Relaxed structures: P63mc ZnO(11-20) on Cmcm Ta3N5(110)

2 cells of ZnO(11-20) on 1 of Ta3N5(110), with [1-100] along [1-10]; the film is strained by −1.3% and −2.2% in the plane and +2.2% along its normal. The learned potential PET-MAD placed the film on the substrate, for up to three pairs of terminations. DFT then relaxed up to 6 Å on each side of the interface, with the rest of the substrate held and the rest of the film rigid, and the same atoms of each slab alone.

The strained slab of P63mc ZnO(11-20) alone (56 O and 56 Zn atoms), relaxed in r2SCAN+rVV10:
112
Lattice="5.4743 0 0 0 10.272 0 0 0 34.56" pbc="T T F"
O 0.413 0.046 6.547
O 3.903 2.613 6.547
O 0.414 5.183 6.546
O 3.903 7.749 6.547
Zn 0.126 1.865 6.789
Zn 4.191 4.433 6.795
Zn 0.126 7.002 6.789
Zn 4.191 9.569 6.795
O 3.125 0.048 8.224
Zn 3.042 2.01 8.17
O 1.19 2.616 8.222
Zn 1.273 4.578 8.169
O 3.124 5.184 8.224
Zn 3.042 7.146 8.17
O 1.19 7.752 8.223
Zn 1.273 9.714 8.17
O 0.378 0.033 9.847
O 3.938 2.601 9.847
O 0.378 5.169 9.846
O 3.938 7.737 9.847
Zn 0.33 2.001 9.882
Zn 3.986 4.568 9.882
Zn 0.331 7.137 9.882
Zn 3.986 9.704 9.882
O 3.098 0.04 11.51
Zn 3.083 2.008 11.501
O 1.218 2.607 11.511
Zn 1.233 4.576 11.5
O 3.098 5.176 11.51
Zn 3.083 7.145 11.501
O 1.218 7.743 11.511
Zn 1.233 9.712 11.5
O 0.36 0.034 13.149
Zn 3.966 4.572 13.15
O 0.36 5.17 13.149
Zn 3.966 9.708 13.15
Zn 0.348 2.005 13.152
O 3.957 2.6 13.152
Zn 0.348 7.141 13.152
O 3.957 7.737 13.152
O 3.098 0.034 14.799
Zn 3.085 2.005 14.802
O 1.22 2.6 14.803
Zn 1.229 4.572 14.8
O 3.098 5.17 14.799
Zn 3.085 7.141 14.802
O 1.22 7.737 14.803
Zn 1.229 9.708 14.8
O 0.36 0.034 16.45
Zn 0.348 2.005 16.453
O 3.957 2.6 16.453
Zn 3.966 4.572 16.451
O 0.36 5.17 16.45
Zn 0.348 7.141 16.453
O 3.957 7.737 16.453
Zn 3.966 9.708 16.451
O 3.098 0.034 18.101
Zn 3.085 2.005 18.104
O 1.22 2.6 18.104
Zn 1.229 4.572 18.102
O 3.098 5.17 18.101
Zn 3.085 7.141 18.104
O 1.22 7.737 18.104
Zn 1.229 9.708 18.102
O 0.36 0.034 19.752
Zn 0.348 2.005 19.755
O 3.957 2.6 19.755
Zn 3.966 4.572 19.753
O 0.36 5.17 19.752
Zn 0.348 7.141 19.755
O 3.957 7.737 19.755
Zn 3.966 9.708 19.753
O 3.098 0.034 21.403
Zn 3.085 2.005 21.406
O 1.22 2.6 21.406
Zn 1.229 4.572 21.404
O 3.098 5.17 21.403
Zn 3.085 7.141 21.406
O 1.22 7.737 21.406
Zn 1.229 9.708 21.404
O 0.36 0.034 23.054
Zn 0.348 2.005 23.057
O 3.957 2.6 23.057
Zn 3.966 4.572 23.055
O 0.36 5.17 23.054
Zn 0.348 7.141 23.057
O 3.957 7.737 23.057
Zn 3.966 9.708 23.055
O 3.115 0.026 24.712
Zn 3.067 1.993 24.682
O 1.201 2.593 24.714
Zn 1.248 4.561 24.68
O 3.115 5.162 24.712
Zn 3.067 7.129 24.682
O 1.201 7.729 24.714
Zn 1.248 9.697 24.68
O 0.388 0.042 26.337
O 3.927 2.609 26.341
O 0.388 5.178 26.337
O 3.927 7.745 26.341
Zn 0.304 2.003 26.391
Zn 4.01 4.571 26.39
Zn 0.304 7.139 26.391
Zn 4.01 9.707 26.39
Zn 2.862 1.858 27.773
Zn 1.454 4.425 27.766
Zn 2.862 6.994 27.773
Zn 1.454 9.561 27.766
O 3.15 0.038 28.014
O 1.165 2.606 28.014
O 3.15 5.174 28.014
O 1.165 7.742 28.014
